Relaxed structures from a DFT study of these cases:
- a 2-atom Cu cluster on Pt(111)
- a single Cu adatom on Pt(111)
- a 3-atom Cu cluster on Pt(111)
- a 4-atom Cu cluster on Pt(111)
- a 5-atom Cu cluster on Pt(111)
- a 6-atom Cu cluster on Pt(111)

They can include metastable forms and reference structures, such as a clean host or a free molecule. Learned potentials proposed many of the starting structures, and made any amorphous part.

A slab (Cu5Pt64), relaxed in r2SCAN+rVV10 with the first 32 atoms held:
69
Lattice="11.1036 0 0 5.5518 9.616 0 0 0 25.3" pbc="T T F"
Pt 1.388 0.801 2
Pt 4.164 0.801 2
Pt 6.94 0.801 2
Pt 9.716 0.801 2
Pt 2.776 3.205 2
Pt 5.552 3.205 2
Pt 8.328 3.205 2
Pt 11.104 3.205 2
Pt 4.164 5.609 2
Pt 6.94 5.609 2
Pt 9.716 5.609 2
Pt 12.492 5.609 2
Pt 5.552 8.013 2
Pt 8.328 8.013 2
Pt 11.104 8.013 2
Pt 13.879 8.013 2
Pt 2.776 1.603 4.266
Pt 5.552 1.603 4.266
Pt 8.328 1.603 4.266
Pt 11.104 1.603 4.266
Pt 4.164 4.007 4.266
Pt 6.94 4.007 4.266
Pt 9.716 4.007 4.266
Pt 12.492 4.007 4.266
Pt 5.552 6.411 4.266
Pt 8.328 6.411 4.266
Pt 11.104 6.411 4.266
Pt 13.879 6.411 4.266
Pt 6.94 8.815 4.266
Pt 9.716 8.815 4.266
Pt 12.492 8.815 4.266
Pt 15.267 8.815 4.266
Pt 2.773 0 6.515
Pt 5.548 0 6.514
Pt 8.327 0.015 6.524
Pt 11.097 0.015 6.523
Pt 1.395 2.404 6.53
Pt 4.161 2.418 6.54
Pt 6.926 2.404 6.529
Pt 9.712 2.386 6.535
Pt 5.574 4.795 6.508
Pt 8.329 4.797 6.52
Pt 11.096 4.797 6.52
Pt 13.85 4.794 6.508
Pt 6.938 7.202 6.522
Pt 9.713 7.203 6.508
Pt 12.487 7.203 6.522
Pt 15.264 7.232 6.504
Pt 4.159 5.605 8.639
Pt 1.392 0.813 8.819
Pt 4.154 0.799 8.811
Pt 6.918 0.811 8.818
Pt 8.33 3.187 8.814
Pt 11.087 3.188 8.815
Pt 6.993 5.582 8.849
Pt 9.71 5.587 8.811
Pt 12.428 5.583 8.848
Pt 8.357 8.011 8.807
Pt 11.06 8.01 8.806
Pt 5.637 8.055 8.779
Pt 13.781 8.056 8.78
Pt 9.707 0.801 8.906
Pt 2.744 3.17 8.878
Pt 5.57 3.167 8.878
Cu 4.157 4.266 10.736
Cu 5.474 6.384 10.684
Cu 13.945 6.385 10.683
Cu 15.262 8.545 10.763
Cu 4.158 6.835 12.53

A slab (Cu5Pt64), relaxed in RPBE with the first 32 atoms held:
69
Lattice="11.2939 0 0 5.6469 9.7808 0 0 0 25.7336" pbc="T T F"
Pt 1.412 0.815 2.034
Pt 4.235 0.815 2.034
Pt 7.059 0.815 2.034
Pt 9.883 0.815 2.034
Pt 2.824 3.26 2.034
Pt 5.647 3.26 2.034
Pt 8.471 3.26 2.034
Pt 11.294 3.26 2.034
Pt 4.235 5.705 2.034
Pt 7.059 5.705 2.034
Pt 9.883 5.705 2.034
Pt 12.706 5.705 2.034
Pt 5.647 8.15 2.034
Pt 8.471 8.15 2.034
Pt 11.294 8.15 2.034
Pt 14.117 8.15 2.034
Pt 2.824 1.631 4.339
Pt 5.647 1.631 4.339
Pt 8.471 1.631 4.339
Pt 11.294 1.631 4.339
Pt 4.235 4.076 4.339
Pt 7.059 4.076 4.339
Pt 9.883 4.076 4.339
Pt 12.706 4.076 4.339
Pt 5.647 6.521 4.339
Pt 8.471 6.521 4.339
Pt 11.294 6.521 4.339
Pt 14.117 6.521 4.339
Pt 7.059 8.966 4.339
Pt 9.883 8.966 4.339
Pt 12.706 8.966 4.339
Pt 15.529 8.966 4.339
Pt 2.823 0.001 6.616
Pt 5.651 0.004 6.635
Pt 8.46 0.014 6.632
Pt 11.286 0.005 6.609
Pt 4.24 2.448 6.635
Pt 7.047 2.439 6.649
Pt 9.878 2.45 6.627
Pt 12.702 2.456 6.636
Pt 2.841 4.883 6.617
Pt 5.654 4.876 6.632
Pt 8.472 4.886 6.627
Pt 11.274 4.88 6.617
Pt 7.059 7.327 6.609
Pt 9.889 7.328 6.636
Pt 15.525 7.334 6.631
Pt 12.707 7.355 6.618
Pt 12.693 5.699 8.807
Pt 1.392 0.789 8.947
Pt 4.225 0.81 8.949
Pt 8.437 8.148 8.947
Pt 5.697 8.181 8.942
Pt 7.057 0.835 9.023
Pt 9.884 0.838 8.955
Pt 2.799 3.16 8.957
Pt 11.249 3.223 9.015
Pt 5.662 3.251 9.023
Pt 8.46 3.255 8.959
Pt 7.079 5.698 8.955
Pt 9.826 5.687 9.015
Pt 4.32 5.769 8.954
Pt 11.194 8.181 8.957
Pt 14.214 8.194 8.954
Cu 4.061 4.189 10.919
Cu 12.767 4.243 10.927
Cu 11.469 6.491 10.927
Cu 14.018 6.464 10.934
Cu 12.716 8.759 10.919

A slab (Cu5Pt64), relaxed in PBEsol with the first 32 atoms held:
69
Lattice="11.0829 0 0 5.5415 9.5981 0 0 0 25.2529" pbc="T T F"
Pt 1.386 0.799 1.996
Pt 4.156 0.799 1.996
Pt 6.927 0.799 1.996
Pt 9.698 0.799 1.996
Pt 2.771 3.199 1.996
Pt 5.542 3.199 1.996
Pt 8.312 3.199 1.996
Pt 11.083 3.199 1.996
Pt 4.156 5.599 1.996
Pt 6.927 5.599 1.996
Pt 9.698 5.599 1.996
Pt 12.469 5.599 1.996
Pt 5.542 7.998 1.996
Pt 8.312 7.998 1.996
Pt 11.083 7.998 1.996
Pt 13.853 7.998 1.996
Pt 2.771 1.6 4.258
Pt 5.542 1.6 4.258
Pt 8.312 1.6 4.258
Pt 11.083 1.6 4.258
Pt 4.156 4 4.258
Pt 6.927 4 4.258
Pt 9.698 4 4.258
Pt 12.469 4 4.258
Pt 5.542 6.399 4.258
Pt 8.312 6.399 4.258
Pt 11.083 6.399 4.258
Pt 13.853 6.399 4.258
Pt 6.927 8.799 4.258
Pt 9.698 8.799 4.258
Pt 12.469 8.799 4.258
Pt 15.239 8.799 4.258
Pt 2.769 0 6.5
Pt 5.543 0.006 6.515
Pt 8.302 0.019 6.512
Pt 11.074 0.005 6.493
Pt 4.162 2.399 6.515
Pt 6.915 2.394 6.532
Pt 9.691 2.403 6.511
Pt 12.46 2.407 6.514
Pt 2.79 4.789 6.49
Pt 5.551 4.782 6.512
Pt 8.311 4.793 6.511
Pt 11.057 4.785 6.495
Pt 4.155 7.199 6.506
Pt 6.926 7.189 6.493
Pt 9.699 7.189 6.514
Pt 12.469 7.222 6.49
Pt 12.456 5.593 8.621
Pt 1.362 0.774 8.785
Pt 4.143 0.793 8.789
Pt 9.695 0.821 8.795
Pt 2.742 3.101 8.778
Pt 8.297 3.192 8.8
Pt 6.942 5.588 8.795
Pt 4.236 5.661 8.774
Pt 5.588 8.027 8.783
Pt 8.277 7.993 8.785
Pt 10.982 8.024 8.778
Pt 13.946 8.038 8.774
Pt 6.921 0.816 8.859
Pt 5.551 3.188 8.859
Pt 11.035 3.164 8.851
Pt 9.642 5.577 8.851
Cu 3.964 4.121 10.683
Cu 12.53 4.179 10.688
Cu 13.746 6.338 10.693
Cu 11.268 6.364 10.688
Cu 12.477 8.573 10.683

A slab (Cu5Pt64), relaxed in RPBE with the first 32 atoms held:
69
Lattice="11.2939 0 0 5.6469 9.7808 0 0 0 25.7336" pbc="T T F"
Pt 1.412 0.815 2.034
Pt 4.235 0.815 2.034
Pt 7.059 0.815 2.034
Pt 9.883 0.815 2.034
Pt 2.824 3.26 2.034
Pt 5.647 3.26 2.034
Pt 8.471 3.26 2.034
Pt 11.294 3.26 2.034
Pt 4.235 5.705 2.034
Pt 7.059 5.705 2.034
Pt 9.883 5.705 2.034
Pt 12.706 5.705 2.034
Pt 5.647 8.15 2.034
Pt 8.471 8.15 2.034
Pt 11.294 8.15 2.034
Pt 14.117 8.15 2.034
Pt 2.824 1.631 4.339
Pt 5.647 1.631 4.339
Pt 8.471 1.631 4.339
Pt 11.294 1.631 4.339
Pt 4.235 4.076 4.339
Pt 7.059 4.076 4.339
Pt 9.883 4.076 4.339
Pt 12.706 4.076 4.339
Pt 5.647 6.521 4.339
Pt 8.471 6.521 4.339
Pt 11.294 6.521 4.339
Pt 14.117 6.521 4.339
Pt 7.059 8.966 4.339
Pt 9.883 8.966 4.339
Pt 12.706 8.966 4.339
Pt 15.529 8.966 4.339
Pt 0.007 0 6.632
Pt 2.81 0.009 6.634
Pt 5.642 0.001 6.624
Pt 8.468 0.008 6.635
Pt 1.416 2.441 6.633
Pt 7.039 2.432 6.617
Pt 9.9 2.436 6.618
Pt 4.241 2.452 6.629
Pt 2.825 4.891 6.618
Pt 5.66 4.884 6.641
Pt 8.473 4.915 6.617
Pt 11.287 4.889 6.635
Pt 4.236 7.335 6.618
Pt 7.056 7.328 6.629
Pt 9.879 7.34 6.624
Pt 12.7 7.34 6.611
Pt 8.458 3.268 8.796
Pt 9.862 0.711 8.946
Pt 4.227 0.814 8.946
Pt 2.845 3.264 8.949
Pt 11.375 3.331 8.947
Pt 4.235 5.706 8.949
Pt 12.728 5.74 8.944
Pt 5.655 8.131 8.949
Pt 14.1 8.115 8.945
Pt 8.468 8.159 8.947
Pt 1.426 0.807 9.016
Pt 7.015 0.775 8.997
Pt 5.604 3.259 9.013
Pt 7.039 5.744 9.013
Pt 9.896 5.764 8.998
Pt 11.281 8.159 8.951
Cu 8.52 1.723 10.912
Cu 11.114 1.734 10.93
Cu 9.827 3.986 10.913
Cu 7.238 3.972 10.957
Cu 8.649 3.157 12.841

A slab (Cu5Pt64), relaxed in PBEsol with the first 32 atoms held:
69
Lattice="11.0829 0 0 5.5415 9.5981 0 0 0 25.2529" pbc="T T F"
Pt 1.386 0.799 1.996
Pt 4.156 0.799 1.996
Pt 6.927 0.799 1.996
Pt 9.698 0.799 1.996
Pt 2.771 3.199 1.996
Pt 5.542 3.199 1.996
Pt 8.312 3.199 1.996
Pt 11.083 3.199 1.996
Pt 4.156 5.599 1.996
Pt 6.927 5.599 1.996
Pt 9.698 5.599 1.996
Pt 12.469 5.599 1.996
Pt 5.542 7.998 1.996
Pt 8.312 7.998 1.996
Pt 11.083 7.998 1.996
Pt 13.853 7.998 1.996
Pt 2.771 1.6 4.258
Pt 5.542 1.6 4.258
Pt 8.312 1.6 4.258
Pt 11.083 1.6 4.258
Pt 4.156 4 4.258
Pt 6.927 4 4.258
Pt 9.698 4 4.258
Pt 12.469 4 4.258
Pt 5.542 6.399 4.258
Pt 8.312 6.399 4.258
Pt 11.083 6.399 4.258
Pt 13.853 6.399 4.258
Pt 6.927 8.799 4.258
Pt 9.698 8.799 4.258
Pt 12.469 8.799 4.258
Pt 15.239 8.799 4.258
Pt 2.759 0.007 6.514
Pt 5.535 0 6.503
Pt 8.307 0.003 6.509
Pt 1.393 2.394 6.509
Pt 4.161 2.406 6.508
Pt 6.905 2.385 6.491
Pt 9.718 2.389 6.489
Pt 2.773 4.8 6.499
Pt 5.553 4.793 6.52
Pt 8.315 4.826 6.491
Pt 11.078 4.803 6.509
Pt 4.157 7.197 6.498
Pt 6.924 7.192 6.508
Pt 9.694 7.205 6.503
Pt 12.463 7.202 6.492
Pt 5.551 9.595 6.509
Pt 8.305 3.205 8.619
Pt 9.679 0.701 8.764
Pt 1.395 0.795 8.846
Pt 4.146 0.799 8.78
Pt 6.884 0.763 8.821
Pt 2.791 3.204 8.782
Pt 5.504 3.197 8.839
Pt 11.16 3.266 8.764
Pt 4.157 5.599 8.781
Pt 6.912 5.634 8.839
Pt 12.489 5.631 8.777
Pt 9.709 5.655 8.821
Pt 5.548 7.98 8.782
Pt 8.309 8.008 8.78
Pt 11.071 8.006 8.781
Pt 13.837 7.965 8.777
Cu 8.363 1.693 10.675
Cu 10.88 1.718 10.701
Cu 7.118 3.889 10.722
Cu 9.643 3.91 10.675
Cu 8.503 3.09 12.532

A slab (Cu6Pt64), relaxed in r2SCAN+rVV10 with the first 32 atoms held:
70
Lattice="11.1036 0 0 5.5518 9.616 0 0 0 25.3" pbc="T T F"
Pt 1.388 0.801 2
Pt 4.164 0.801 2
Pt 6.94 0.801 2
Pt 9.716 0.801 2
Pt 2.776 3.205 2
Pt 5.552 3.205 2
Pt 8.328 3.205 2
Pt 11.104 3.205 2
Pt 4.164 5.609 2
Pt 6.94 5.609 2
Pt 9.716 5.609 2
Pt 12.492 5.609 2
Pt 5.552 8.013 2
Pt 8.328 8.013 2
Pt 11.104 8.013 2
Pt 13.879 8.013 2
Pt 2.776 1.603 4.266
Pt 5.552 1.603 4.266
Pt 8.328 1.603 4.266
Pt 11.104 1.603 4.266
Pt 4.164 4.007 4.266
Pt 6.94 4.007 4.266
Pt 9.716 4.007 4.266
Pt 12.492 4.007 4.266
Pt 5.552 6.411 4.266
Pt 8.328 6.411 4.266
Pt 11.104 6.411 4.266
Pt 13.879 6.411 4.266
Pt 6.94 8.815 4.266
Pt 9.716 8.815 4.266
Pt 12.492 8.815 4.266
Pt 15.267 8.815 4.266
Pt 2.763 0.015 6.53
Pt 5.541 0.004 6.507
Pt 8.333 0.004 6.507
Pt 11.111 0.015 6.53
Pt 4.142 2.404 6.53
Pt 6.937 2.406 6.521
Pt 9.732 2.404 6.53
Pt 5.524 4.793 6.5
Pt 8.35 4.793 6.5
Pt 11.109 4.79 6.53
Pt 13.868 4.79 6.53
Pt 4.163 7.21 6.52
Pt 6.937 7.24 6.5
Pt 9.711 7.21 6.521
Pt 12.489 7.202 6.507
Pt 12.488 2.403 6.572
Pt 6.934 5.607 8.634
Pt 4.153 0.801 8.823
Pt 6.933 0.751 8.81
Pt 9.713 0.801 8.822
Pt 5.56 3.11 8.81
Pt 8.307 3.11 8.81
Pt 12.485 5.601 8.823
Pt 4.085 5.666 8.81
Pt 9.783 5.666 8.811
Pt 5.457 8.044 8.81
Pt 8.409 8.045 8.811
Pt 11.138 8.035 8.811
Pt 13.831 8.034 8.81
Pt 1.381 0.814 8.904
Pt 2.757 3.195 8.904
Pt 11.11 3.195 8.904
Cu 4.377 4.131 10.729
Cu 9.489 4.131 10.729
Cu 6.933 4.163 10.729
Cu 5.683 6.328 10.729
Cu 8.184 6.329 10.73
Cu 6.933 8.558 10.729

A slab (Cu6Pt64), relaxed in r2SCAN+rVV10 with the first 32 atoms held:
70
Lattice="11.1036 0 0 5.5518 9.616 0 0 0 25.3" pbc="T T F"
Pt 1.388 0.801 2
Pt 4.164 0.801 2
Pt 6.94 0.801 2
Pt 9.716 0.801 2
Pt 2.776 3.205 2
Pt 5.552 3.205 2
Pt 8.328 3.205 2
Pt 11.104 3.205 2
Pt 4.164 5.609 2
Pt 6.94 5.609 2
Pt 9.716 5.609 2
Pt 12.492 5.609 2
Pt 5.552 8.013 2
Pt 8.328 8.013 2
Pt 11.104 8.013 2
Pt 13.879 8.013 2
Pt 2.776 1.603 4.266
Pt 5.552 1.603 4.266
Pt 8.328 1.603 4.266
Pt 11.104 1.603 4.266
Pt 4.164 4.007 4.266
Pt 6.94 4.007 4.266
Pt 9.716 4.007 4.266
Pt 12.492 4.007 4.266
Pt 5.552 6.411 4.266
Pt 8.328 6.411 4.266
Pt 11.104 6.411 4.266
Pt 13.879 6.411 4.266
Pt 6.94 8.815 4.266
Pt 9.716 8.815 4.266
Pt 12.492 8.815 4.266
Pt 15.267 8.815 4.266
Pt 1.39 2.397 6.51
Pt 4.169 2.396 6.531
Pt 6.941 2.433 6.501
Pt 9.719 2.406 6.514
Pt 2.777 4.809 6.516
Pt 5.553 4.814 6.533
Pt 8.318 4.83 6.526
Pt 11.098 4.814 6.51
Pt 4.169 7.21 6.533
Pt 9.71 7.214 6.526
Pt 12.486 7.221 6.53
Pt 5.565 9.597 6.526
Pt 8.327 9.612 6.527
Pt 11.072 9.598 6.504
Pt 13.905 9.604 6.502
Pt 6.926 7.205 6.557
Pt 6.926 0.794 8.626
Pt 1.408 0.789 8.822
Pt 9.798 0.857 8.785
Pt 2.744 3.2 8.813
Pt 5.459 3.226 8.814
Pt 11.151 3.234 8.81
Pt 8.416 3.25 8.785
Pt 4.154 5.605 8.82
Pt 9.714 5.634 8.821
Pt 12.471 5.586 8.813
Pt 13.851 7.923 8.813
Pt 8.318 8.008 8.826
Pt 4.117 0.783 8.879
Pt 6.933 5.62 8.895
Pt 5.557 8.004 8.896
Pt 11.063 7.984 8.878
Cu 5.722 1.569 10.733
Cu 8.287 1.581 10.688
Cu 6.962 3.758 10.738
Cu 12.544 8.978 10.731
Cu 15.058 8.961 10.739
Cu 7.099 0.886 12.541

A slab (Cu6Pt64), relaxed in r2SCAN+rVV10 with the first 32 atoms held:
70
Lattice="11.1036 0 0 5.5518 9.616 0 0 0 25.3" pbc="T T F"
Pt 1.388 0.801 2
Pt 4.164 0.801 2
Pt 6.94 0.801 2
Pt 9.716 0.801 2
Pt 2.776 3.205 2
Pt 5.552 3.205 2
Pt 8.328 3.205 2
Pt 11.104 3.205 2
Pt 4.164 5.609 2
Pt 6.94 5.609 2
Pt 9.716 5.609 2
Pt 12.492 5.609 2
Pt 5.552 8.013 2
Pt 8.328 8.013 2
Pt 11.104 8.013 2
Pt 13.879 8.013 2
Pt 2.776 1.603 4.266
Pt 5.552 1.603 4.266
Pt 8.328 1.603 4.266
Pt 11.104 1.603 4.266
Pt 4.164 4.007 4.266
Pt 6.94 4.007 4.266
Pt 9.716 4.007 4.266
Pt 12.492 4.007 4.266
Pt 5.552 6.411 4.266
Pt 8.328 6.411 4.266
Pt 11.104 6.411 4.266
Pt 13.879 6.411 4.266
Pt 6.94 8.815 4.266
Pt 9.716 8.815 4.266
Pt 12.492 8.815 4.266
Pt 15.267 8.815 4.266
Pt 1.393 2.398 6.509
Pt 4.172 2.397 6.529
Pt 6.945 2.434 6.5
Pt 9.721 2.407 6.513
Pt 2.779 4.81 6.515
Pt 5.556 4.816 6.531
Pt 8.322 4.83 6.525
Pt 11.101 4.815 6.508
Pt 4.171 7.212 6.532
Pt 9.714 7.215 6.526
Pt 12.489 7.223 6.53
Pt 5.569 9.599 6.524
Pt 8.329 9.612 6.525
Pt 11.075 9.599 6.503
Pt 13.908 9.604 6.5
Pt 6.929 7.205 6.556
Pt 6.931 0.795 8.625
Pt 1.413 0.792 8.819
Pt 9.804 0.859 8.783
Pt 2.751 3.204 8.811
Pt 5.466 3.23 8.809
Pt 11.158 3.236 8.808
Pt 8.422 3.252 8.785
Pt 4.162 5.608 8.817
Pt 9.721 5.635 8.819
Pt 12.479 5.588 8.81
Pt 13.856 7.926 8.813
Pt 8.324 8.01 8.823
Pt 4.122 0.784 8.874
Pt 6.941 5.62 8.896
Pt 5.565 8.005 8.892
Pt 11.07 7.986 8.878
Cu 5.72 1.571 10.726
Cu 8.294 1.578 10.687
Cu 6.966 3.751 10.739
Cu 12.555 8.987 10.733
Cu 15.073 8.958 10.734
Cu 7.087 0.915 12.54

A slab (Cu6Pt64), relaxed in RPBE with the first 32 atoms held:
70
Lattice="11.2939 0 0 5.6469 9.7808 0 0 0 25.7336" pbc="T T F"
Pt 1.412 0.815 2.034
Pt 4.235 0.815 2.034
Pt 7.059 0.815 2.034
Pt 9.883 0.815 2.034
Pt 2.824 3.26 2.034
Pt 5.647 3.26 2.034
Pt 8.471 3.26 2.034
Pt 11.294 3.26 2.034
Pt 4.235 5.705 2.034
Pt 7.059 5.705 2.034
Pt 9.883 5.705 2.034
Pt 12.706 5.705 2.034
Pt 5.647 8.15 2.034
Pt 8.471 8.15 2.034
Pt 11.294 8.15 2.034
Pt 14.117 8.15 2.034
Pt 2.824 1.631 4.339
Pt 5.647 1.631 4.339
Pt 8.471 1.631 4.339
Pt 11.294 1.631 4.339
Pt 4.235 4.076 4.339
Pt 7.059 4.076 4.339
Pt 9.883 4.076 4.339
Pt 12.706 4.076 4.339
Pt 5.647 6.521 4.339
Pt 8.471 6.521 4.339
Pt 11.294 6.521 4.339
Pt 14.117 6.521 4.339
Pt 7.059 8.966 4.339
Pt 9.883 8.966 4.339
Pt 12.706 8.966 4.339
Pt 15.529 8.966 4.339
Pt 0.01 0.012 6.636
Pt 2.812 0.013 6.636
Pt 5.638 0.005 6.609
Pt 8.478 0.005 6.61
Pt 4.218 2.449 6.636
Pt 9.897 2.449 6.636
Pt 7.058 2.452 6.632
Pt 2.818 4.875 6.636
Pt 5.625 4.878 6.612
Pt 8.491 4.878 6.613
Pt 11.298 4.875 6.636
Pt 4.24 7.332 6.632
Pt 9.875 7.332 6.632
Pt 12.705 7.326 6.61
Pt 7.058 7.36 6.613
Pt 1.411 2.445 6.676
Pt 7.057 5.705 8.796
Pt 7.057 0.766 8.946
Pt 11.334 8.175 8.945
Pt 14.073 8.175 8.946
Pt 1.41 0.831 9.04
Pt 4.23 0.817 8.957
Pt 9.883 0.817 8.957
Pt 5.659 3.165 8.964
Pt 8.455 3.165 8.964
Pt 2.808 3.252 9.04
Pt 11.306 3.252 9.04
Pt 12.704 5.702 8.957
Pt 4.158 5.765 8.964
Pt 9.956 5.765 8.964
Pt 5.556 8.186 8.964
Pt 8.558 8.186 8.964
Cu 4.438 4.193 10.936
Cu 7.057 4.224 10.944
Cu 9.676 4.193 10.936
Cu 5.774 6.446 10.944
Cu 8.34 6.446 10.944
Cu 7.057 8.729 10.936

A slab (Cu6Pt64), relaxed in PBEsol with the first 32 atoms held:
70
Lattice="11.0829 0 0 5.5415 9.5981 0 0 0 25.2529" pbc="T T F"
Pt 1.386 0.799 1.996
Pt 4.156 0.799 1.996
Pt 6.927 0.799 1.996
Pt 9.698 0.799 1.996
Pt 2.771 3.199 1.996
Pt 5.542 3.199 1.996
Pt 8.312 3.199 1.996
Pt 11.083 3.199 1.996
Pt 4.156 5.599 1.996
Pt 6.927 5.599 1.996
Pt 9.698 5.599 1.996
Pt 12.469 5.599 1.996
Pt 5.542 7.998 1.996
Pt 8.312 7.998 1.996
Pt 11.083 7.998 1.996
Pt 13.853 7.998 1.996
Pt 2.771 1.6 4.258
Pt 5.542 1.6 4.258
Pt 8.312 1.6 4.258
Pt 11.083 1.6 4.258
Pt 4.156 4 4.258
Pt 6.927 4 4.258
Pt 9.698 4 4.258
Pt 12.469 4 4.258
Pt 5.542 6.399 4.258
Pt 8.312 6.399 4.258
Pt 11.083 6.399 4.258
Pt 13.853 6.399 4.258
Pt 6.927 8.799 4.258
Pt 9.698 8.799 4.258
Pt 12.469 8.799 4.258
Pt 15.239 8.799 4.258
Pt 0.01 0.015 6.514
Pt 2.761 0.015 6.514
Pt 5.534 0.005 6.491
Pt 8.32 0.005 6.492
Pt 4.139 2.401 6.514
Pt 6.927 2.401 6.504
Pt 9.714 2.401 6.514
Pt 2.763 4.784 6.514
Pt 5.518 4.786 6.486
Pt 8.335 4.786 6.486
Pt 11.09 4.784 6.514
Pt 4.157 7.199 6.504
Pt 6.927 7.226 6.486
Pt 9.696 7.198 6.504
Pt 12.468 7.191 6.491
Pt 1.385 2.4 6.555
Pt 6.926 5.599 8.621
Pt 4.153 0.802 8.79
Pt 6.926 0.755 8.779
Pt 9.699 0.802 8.79
Pt 5.556 3.111 8.784
Pt 8.296 3.111 8.784
Pt 12.468 5.596 8.79
Pt 4.086 5.657 8.784
Pt 9.766 5.657 8.784
Pt 5.456 8.03 8.784
Pt 8.396 8.03 8.784
Pt 11.121 8.021 8.778
Pt 13.814 8.021 8.779
Pt 1.385 0.812 8.869
Pt 2.76 3.194 8.869
Pt 11.093 3.194 8.869
Cu 4.378 4.128 10.705
Cu 9.474 4.128 10.705
Cu 6.926 4.156 10.712
Cu 5.676 6.321 10.712
Cu 8.176 6.321 10.712
Cu 6.926 8.541 10.705

A slab (Cu6Pt64), relaxed in RPBE with the first 32 atoms held:
70
Lattice="11.2939 0 0 5.6469 9.7808 0 0 0 25.7336" pbc="T T F"
Pt 1.412 0.815 2.034
Pt 4.235 0.815 2.034
Pt 7.059 0.815 2.034
Pt 9.883 0.815 2.034
Pt 2.824 3.26 2.034
Pt 5.647 3.26 2.034
Pt 8.471 3.26 2.034
Pt 11.294 3.26 2.034
Pt 4.235 5.705 2.034
Pt 7.059 5.705 2.034
Pt 9.883 5.705 2.034
Pt 12.706 5.705 2.034
Pt 5.647 8.15 2.034
Pt 8.471 8.15 2.034
Pt 11.294 8.15 2.034
Pt 14.117 8.15 2.034
Pt 2.824 1.631 4.339
Pt 5.647 1.631 4.339
Pt 8.471 1.631 4.339
Pt 11.294 1.631 4.339
Pt 4.235 4.076 4.339
Pt 7.059 4.076 4.339
Pt 9.883 4.076 4.339
Pt 12.706 4.076 4.339
Pt 5.647 6.521 4.339
Pt 8.471 6.521 4.339
Pt 11.294 6.521 4.339
Pt 14.117 6.521 4.339
Pt 7.059 8.966 4.339
Pt 9.883 8.966 4.339
Pt 12.706 8.966 4.339
Pt 15.529 8.966 4.339
Pt 1.414 2.438 6.611
Pt 4.245 2.439 6.637
Pt 9.881 2.445 6.627
Pt 7.062 2.471 6.614
Pt 2.826 4.892 6.617
Pt 5.651 4.894 6.638
Pt 8.463 4.907 6.632
Pt 11.289 4.897 6.611
Pt 4.239 7.338 6.638
Pt 9.881 7.339 6.629
Pt 12.704 7.349 6.638
Pt 5.657 9.766 6.632
Pt 8.472 9.778 6.628
Pt 11.268 9.766 6.613
Pt 14.141 9.771 6.614
Pt 7.045 7.327 6.66
Pt 7.043 0.806 8.785
Pt 9.966 0.873 8.942
Pt 2.795 3.26 8.945
Pt 8.563 3.305 8.943
Pt 11.346 3.291 8.941
Pt 12.691 5.682 8.946
Pt 1.436 0.807 8.953
Pt 4.189 0.8 9.016
Pt 5.556 3.284 8.965
Pt 4.23 5.703 8.951
Pt 7.059 5.719 9.031
Pt 9.888 5.731 8.954
Pt 5.66 8.143 9.029
Pt 8.467 8.148 8.958
Pt 11.258 8.12 9.019
Pt 14.091 8.061 8.967
Cu 5.805 1.599 10.944
Cu 8.431 1.605 10.91
Cu 7.08 3.844 10.944
Cu 12.763 9.126 10.95
Cu 15.349 9.097 10.94
Cu 7.195 0.915 12.836

A slab (Cu6Pt64), relaxed in PBEsol with the first 32 atoms held:
70
Lattice="11.0829 0 0 5.5415 9.5981 0 0 0 25.2529" pbc="T T F"
Pt 1.386 0.799 1.996
Pt 4.156 0.799 1.996
Pt 6.927 0.799 1.996
Pt 9.698 0.799 1.996
Pt 2.771 3.199 1.996
Pt 5.542 3.199 1.996
Pt 8.312 3.199 1.996
Pt 11.083 3.199 1.996
Pt 4.156 5.599 1.996
Pt 6.927 5.599 1.996
Pt 9.698 5.599 1.996
Pt 12.469 5.599 1.996
Pt 5.542 7.998 1.996
Pt 8.312 7.998 1.996
Pt 11.083 7.998 1.996
Pt 13.853 7.998 1.996
Pt 2.771 1.6 4.258
Pt 5.542 1.6 4.258
Pt 8.312 1.6 4.258
Pt 11.083 1.6 4.258
Pt 4.156 4 4.258
Pt 6.927 4 4.258
Pt 9.698 4 4.258
Pt 12.469 4 4.258
Pt 5.542 6.399 4.258
Pt 8.312 6.399 4.258
Pt 11.083 6.399 4.258
Pt 13.853 6.399 4.258
Pt 6.927 8.799 4.258
Pt 9.698 8.799 4.258
Pt 12.469 8.799 4.258
Pt 15.239 8.799 4.258
Pt 1.389 2.393 6.493
Pt 4.161 2.392 6.513
Pt 6.929 2.427 6.487
Pt 9.702 2.403 6.498
Pt 2.773 4.801 6.498
Pt 5.544 4.806 6.515
Pt 8.305 4.819 6.509
Pt 11.079 4.806 6.493
Pt 4.162 7.199 6.516
Pt 6.915 7.192 6.539
Pt 9.695 7.202 6.509
Pt 12.464 7.207 6.514
Pt 5.554 9.582 6.509
Pt 8.313 9.594 6.508
Pt 11.056 9.583 6.489
Pt 13.878 9.587 6.487
Pt 6.917 0.794 8.613
Pt 1.407 0.792 8.785
Pt 4.115 0.784 8.84
Pt 9.778 0.855 8.76
Pt 2.745 3.199 8.779
Pt 5.457 3.221 8.785
Pt 8.4 3.242 8.761
Pt 11.131 3.228 8.776
Pt 4.151 5.596 8.786
Pt 9.702 5.622 8.786
Pt 12.455 5.578 8.78
Pt 13.828 7.915 8.787
Pt 8.306 7.995 8.792
Pt 11.049 7.972 8.843
Pt 6.925 5.607 8.862
Pt 5.549 7.992 8.86
Cu 5.706 1.566 10.708
Cu 8.277 1.576 10.673
Cu 6.951 3.74 10.716
Cu 15.037 8.945 10.712
Cu 12.526 8.967 10.714
Cu 7.071 0.905 12.525
